Relaxed crystal structures

LiSi2N3 (P61), relaxed in HSE06:
{"group": "P6_1", "cell": {"a": 5.272, "c": 14.164}, "sites": [["Li", "6a", 0.3141, -0.0146, 0.997], ["Si", "6a", -0.0205, 0.3392, 0.0049], ["Si", "6a", 0.6687, 0.6737, -0.0001], ["N", "6a", 0.324, 0.9402, 0.1325], ["N", "6a", 0.9362, 0.3189, 0.1313], ["N", "6a", 0.7033, 0.71, 0.1239]]}

LiSi2N3 (Pbcn), relaxed in HSE06:
{"group": "Pbcn", "cell": {"a": 9.251, "b": 5.291, "c": 4.766}, "sites": [["Li", "4c", 0, 0.6581, 0.25], ["Si", "8d", 0.1663, 0.1631, 0.309], ["N", "8d", 0.1997, 0.1379, 0.6704], ["N", "4c", 0, 0.2745, 0.25]]}

BeSiN2 (R32), relaxed in HSE06:
{"group": "R32", "cell": {"a": 7.001, "c": 8.544}, "sites": [["Be", "9e", 0.2513, 0, 0.5], ["Si", "9d", 0.7513, 0, 0], ["N", "9d", 0.2456, 0, 0], ["N", "9e", 0.7441, 0, 0.5]]}
